Relaxed surfaces of LiLa2ReO6 (P21/c)

Miller indices refer to the conventional cell with roughly a = 5.6 Å, b = 5.8 Å, c = 9.6 Å, beta = 124.6°. A slab's termination, or an adsorbate's site, needn't be the most stable one. Unless it was free, the lattice is the bulk crystal's, which may come from another functional.

A (11-2) slab (24 La, 12 Li, 72 O and 12 Re atoms), relaxed in r2SCAN+rVV10:
120
Lattice="7.9545 0 0 0.0517 17.5126 0 0 0 26.4977" pbc="T T F"
O 5.752 5.733 7.884
O 2.323 4.887 8.015
Li 7.736 5.57 8.081
O 4.096 1.226 8.216
Re 4.012 5.573 8.235
O 0.097 10.044 8.271
O 3.54 7.237 8.615
O 0.467 7.234 8.666
O 4.483 15.941 8.678
La 2.277 2.597 9.07
O 4.357 3.991 9.198
La 6.384 11.447 9.236
La 5.949 2.32 9.251
La 1.984 11.235 9.29
O 2.121 17.445 9.331
O 7.797 15.581 9.401
O 6.107 8.675 9.521
O 0.36 12.71 9.476
Re 7.956 8.666 9.593
Re 3.959 17.355 9.556
O 7.677 4.657 9.745
O 3.633 13.214 9.831
Li 4.152 8.745 9.852
Li 0.187 17.432 9.879
O 0.226 1.922 9.992
O 5.801 0.156 10.224
O 1.876 8.961 10.182
O 4.299 10.678 10.22
La 1.723 14.892 10.267
La 1.916 6.246 10.613
La 6.044 15.061 10.554
La 6.04 6.119 10.744
O 3.644 1.566 10.757
O 7.662 10.276 10.872
O 2.01 3.909 11.177
O 3.638 16.391 11.217
Re 0.061 3.452 11.347
O 7.794 7.613 11.269
O 6.003 12.682 11.286
Re 4.052 12.224 11.442
O 6.04 3.014 11.556
Li 3.939 3.384 11.616
O 4.246 8.051 11.619
Li 0.074 12.232 11.585
O 2.102 11.735 11.686
O 0.349 17.013 11.753
O 4.338 5.28 12.05
O 0.439 14.119 12.126
La 2.25 0.706 12.534
O 7.712 5.017 12.544
La 6.145 9.404 12.53
La 6.247 0.794 12.569
La 2.24 9.474 12.573
O 3.855 13.72 12.611
O 2.042 6.761 12.854
O 4.424 11.034 12.944
O 6.089 15.599 12.944
O 0.417 2.31 12.963
Li 4.039 15.698 13.143
Re 4.006 6.879 13.232
Re 0.126 15.74 13.263
Li 0.093 6.922 13.353
O 3.662 2.796 13.531
O 5.997 7.019 13.552
O 7.663 11.584 13.551
O 2.09 15.858 13.641
La 5.788 4.312 13.926
O 0.278 8.898 13.886
La 1.893 13.145 13.924
O 4.323 0.089 13.951
La 1.83 4.399 13.961
La 5.943 13.215 13.967
O 3.693 8.499 14.371
O 7.748 17.339 14.444
O 3.783 5.606 14.742
O 2.031 10.884 14.81
Li 0.141 1.722 14.878
O 5.994 2.092 14.938
Li 4.058 10.387 14.911
O 7.841 14.569 14.878
Re 4.018 1.654 15.147
Re 0.081 10.395 15.054
O 6.084 9.937 15.209
O 4.292 15.006 15.226
O 2.07 1.197 15.317
O 0.493 6.227 15.277
O 4.425 12.343 15.623
O 0.434 3.54 15.737
La 6.046 16.501 15.752
La 6.037 7.558 15.942
La 2.214 16.373 15.883
La 2.406 7.727 16.228
O 6.232 4.95 16.27
O 7.788 11.942 16.274
O 2.257 13.658 16.314
O 3.853 3.185 16.502
Li 3.943 5.186 16.615
Li 7.934 13.875 16.644
O 0.5 9.408 16.666
O 4.358 0.451 16.75
Re 0.171 5.263 16.938
Re 4.13 13.954 16.902
O 3.773 9.91 17.02
O 5.98 13.946 16.975
O 4.285 7.036 17.095
La 6.084 2.785 17.243
O 2.009 5.173 17.163
La 2.15 11.384 17.206
O 7.677 1.114 17.296
La 5.704 11.173 17.26
La 1.802 2.509 17.425
O 7.603 6.679 17.815
O 3.665 15.387 17.828
O 0.594 15.382 17.881
O 4.036 12.575 18.225
O 7.936 3.88 18.278
Re 0.121 17.045 18.261
Li 4.352 17.05 18.414
O 1.756 0.221 18.482
O 6.335 16.884 18.609

A (10-4) slab (40 La, 20 Li, 120 O and 20 Re atoms), relaxed in r2SCAN+rVV10:
200
Lattice="11.297 0 0 -5.6191 18.5709 0 0 0 27.3558" pbc="T T F"
O -1.881 8.666 7.933
O 3.763 8.667 7.93
O -0.898 17.916 8.008
O 4.752 17.915 8.007
Li -2.722 14.736 8.218
Li 2.926 14.737 8.218
O -0.359 11.612 8.397
O 5.286 11.609 8.4
O 3.237 2.252 8.464
O 8.885 2.251 8.464
La -2.496 10.996 8.488
La 3.147 10.995 8.49
La -0.27 1.734 8.554
La 5.379 1.735 8.554
O 1.342 6.644 8.71
O 6.99 6.647 8.707
O -4.199 15.775 8.739
O 1.449 15.776 8.74
O -1.734 6.136 8.841
O 3.915 6.136 8.839
O -1.172 15.418 8.899
O 4.477 15.417 8.9
Re 2.771 7.658 9.005
Re 8.42 7.659 9.006
Re 0.078 16.92 9.076
Re 5.728 16.919 9.076
O 0.268 3.839 9.328
O 5.919 3.84 9.328
O -3.044 13.199 9.255
O 2.605 13.201 9.256
La 2.7 4.189 9.501
La 8.35 4.188 9.502
O 1.819 9.303 9.508
O 7.469 9.305 9.506
O -4.497 18.439 9.53
O 1.15 18.44 9.53
La 0.108 13.426 9.626
La 5.755 13.424 9.625
Li 2.752 1.035 10.116
Li 8.4 1.034 10.118
Li 0.148 10.3 10.1
Li 5.8 10.301 10.09
La -0.23 6.568 10.707
La 5.418 6.567 10.705
O 3.122 7.506 10.833
O 8.768 7.506 10.834
O -1.723 11.119 10.811
O 3.924 11.119 10.813
O 4.628 1.736 10.867
O 10.276 1.735 10.867
O -0.244 16.765 10.894
O 5.404 16.765 10.894
La -2.601 15.968 10.97
La 3.048 15.968 10.97
O 1.117 11.599 11.149
O 6.765 11.599 11.149
O 1.743 2.26 11.164
O 7.392 2.26 11.165
Re 0.1 3.404 11.293
Re 5.748 3.404 11.294
Re -2.877 12.73 11.278
Re 2.771 12.73 11.279
O 4.077 4.539 11.444
O 9.726 4.54 11.446
O -1.252 13.9 11.532
O 4.397 13.9 11.532
O 1.218 5.003 11.721
O 6.867 5.003 11.721
O 0.058 8.841 11.678
O 5.708 8.839 11.677
O -4.026 14.304 11.758
O 1.622 14.304 11.759
O -2.806 18.188 11.844
O 2.842 18.188 11.843
La 2.498 9.55 11.986
La 8.146 9.551 11.985
La 0.378 0.25 12.097
La 6.026 0.25 12.097
Li 2.885 5.884 12.485
Li 8.533 5.884 12.486
Li -0.019 15.144 12.588
Li 5.629 15.142 12.588
La 3.176 2.58 13.067
La 8.825 2.579 13.068
La -0.281 11.889 13.144
La 5.366 11.888 13.144
O -0.045 2.941 13.247
O 5.602 2.941 13.247
O -1.079 6.795 13.213
O 4.57 6.795 13.213
O -2.728 12.219 13.201
O 2.919 12.219 13.202
O -1.729 16.102 13.338
O 3.92 16.102 13.338
O 1.607 7.35 13.395
O 7.256 7.349 13.397
O -4.367 16.67 13.47
O 1.281 16.67 13.47
Re -0.004 8.454 13.565
Re 5.646 8.453 13.564
O -1.567 9.569 13.833
O 4.082 9.568 13.833
Re -2.776 17.774 13.76
Re 2.873 17.774 13.76
O 4.446 0.291 13.962
O 10.094 0.291 13.96
O 1.07 10.096 14.02
O 6.719 10.096 14.02
O 1.8 0.872 14.135
O 7.448 0.872 14.135
O 2.797 4.695 14.177
O 8.446 4.694 14.177
La 0.315 5.13 14.242
La 5.964 5.129 14.242
O 0.098 14.018 14.233
O 5.746 14.018 14.232
La -3.102 14.315 14.338
La 2.547 14.315 14.339
Li 0.073 1.795 14.878
Li 5.721 1.794 14.878
Li -2.83 11.042 14.885
Li 2.818 11.042 14.885
La 3.125 7.499 15.28
La 8.774 7.499 15.281
La -0.294 16.666 15.368
La 5.354 16.666 15.368
O -0.046 7.991 15.458
O 5.603 7.99 15.457
O -2.752 17.35 15.638
O 2.897 17.35 15.638
O 4.075 2.678 15.725
O 9.723 2.677 15.725
O -1.134 11.892 15.691
O 4.514 11.891 15.691
O 1.337 3.146 15.92
O 6.985 3.146 15.921
O 1.616 12.374 15.882
O 7.264 12.374 15.881
Re 2.91 4.277 16.091
Re 8.558 4.276 16.091
O -1.16 5.409 16.17
O 4.488 5.409 16.17
Re -0.033 13.483 16.16
Re 5.615 13.483 16.16
O 2.648 9.602 16.329
O 8.298 9.602 16.329
O -1.688 14.634 16.284
O 3.96 14.634 16.283
O 1.741 5.881 16.431
O 7.39 5.881 16.432
O 0.326 0.16 16.488
O 5.975 0.159 16.489
La 0.273 10.118 16.53
La 5.921 10.118 16.529
La 2.649 1.035 16.613
La 8.298 1.034 16.614
O -4.548 15.149 16.582
O 1.1 15.15 16.582
Li -0.056 6.858 17.232
Li 5.591 6.858 17.229
Li -2.661 15.924 17.317
Li 2.987 15.924 17.316
O -1.675 7.851 17.801
O 3.974 7.852 17.8
La -2.7 12.79 17.82
La 2.949 12.79 17.82
La -0.14 3.519 17.874
La 5.508 3.518 17.874
O -1.022 17.037 17.852
O 4.627 17.037 17.851
O 3.031 4.007 17.986
O 8.68 4.008 17.987
O 1.361 8.242 18.168
O 7.01 8.242 18.167
Re -2.702 9.388 18.212
Re 2.946 9.389 18.212
O -0.209 13.078 18.19
O 5.439 13.078 18.189
Re 5.628 0.063 18.319
Re 11.277 0.063 18.318
O 1.145 1.579 18.445
O 6.794 1.579 18.446
O 1.649 10.857 18.498
O 7.298 10.856 18.498
O 4.232 1.156 18.595
O 9.881 1.155 18.595
La 2.355 6.19 18.793
La 8.001 6.19 18.794
O -1.393 10.48 18.846
O 4.255 10.481 18.845
O 0.309 5.408 18.938
O 5.956 5.407 18.938
La 0.333 15.278 18.883
La 5.98 15.278 18.882
O -3.192 14.67 18.992
O 2.457 14.67 18.992
Li 0.109 11.519 19.214
Li 5.758 11.519 19.213
O -4.677 17.635 19.415
O 0.969 17.636 19.417
